Relaxed surfaces of Te3PoBe4 (I-42m)

Miller indices refer to the conventional cell with roughly a = 5.7 Å, c = 11.4 Å. A slab's termination, or an adsorbate's site, needn't be the most stable one. Unless it was free, the lattice is the bulk crystal's, which may come from another functional.

A (110) slab (12 Be, 3 Po and 9 Te atoms), relaxed in r2SCAN+rVV10 with the first 8 atoms held:
24
Lattice="6.9655 0 0 -2.3213 6.5673 0 0 0 24.404" pbc="T T F"
Te 3.483 0 11.221
Be 5.783 0.836 11.172
Te -1.161 3.284 11.221
Be 1.14 4.12 11.271
Po 0 0 13.232
Be 2.372 0.846 13.232
Te 2.322 3.284 13.232
Be 4.637 4.049 13.232
Te 3.408 0.064 7.064
Te 5.72 3.333 7.064
Be 0.82 4.346 7.636
Be 5.492 1.042 7.681
Be 2.339 0.751 9.162
Po 2.342 3.27 9.218
Be 4.715 4.112 9.162
Te -2.304 6.555 9.203
Te -1.141 3.268 15.23
Te 1.182 6.554 15.23
Be 1.177 4.093 15.267
Be 5.803 0.822 15.355
Be 2.001 1.011 16.754
Be 4.357 4.344 16.754
Te 6.903 0.044 17.399
Po 2.228 3.35 17.475

A (102) slab (24 Be, 6 Po and 18 Te atoms), relaxed in r2SCAN+rVV10:
48
Lattice="5.6876 0 0 0 16.0863 0 0 0 24.4405" pbc="T T F"
Po 2.803 14.075 6.949
Te 2.818 6.06 7.039
Te 2.822 2.003 7.054
Te 2.839 10.035 7.068
Be 3.895 4.035 7.641
Be 3.983 0.028 7.667
Be 3.955 8.033 7.699
Be 3.956 12.035 7.694
Be 1.537 1.964 9.14
Be 1.554 6.087 9.135
Be 1.474 10.058 9.101
Be 1.499 14.063 9.146
Po 0.091 4.029 9.205
Te 0.09 8.045 9.23
Te 0.088 12.068 9.221
Te 0.093 16.072 9.216
Be 4.306 0.002 11.189
Te 2.912 2.01 11.185
Te 2.913 6.032 11.201
Po 2.91 10.058 11.202
Be 4.382 12.108 11.244
Te 2.916 14.072 11.178
Be 4.308 4.015 11.272
Be 4.372 8.002 11.255
Be 1.528 2.05 13.186
Te 0.069 4.021 13.239
Be 1.464 6.037 13.169
Be 1.539 14.031 13.196
Po 0.067 16.081 13.239
Te 0.068 8.043 13.255
Be 1.462 10.051 13.251
Te 0.072 12.067 13.263
Te 2.934 2.008 15.211
Po 2.935 6.023 15.235
Te 2.937 10.067 15.225
Te 2.932 14.071 15.219
Be 4.398 3.966 15.305
Be 4.381 8.089 15.301
Be 4.343 12.076 15.295
Be 4.318 16.081 15.339
Be 1.111 2.02 16.742
Be 1.112 14.104 16.746
Be 1.051 6.018 16.799
Be 1.139 10.025 16.773
Te 5.683 0.017 17.372
Te 5.662 3.993 17.401
Te 5.666 8.05 17.387
Po 5.647 12.064 17.491
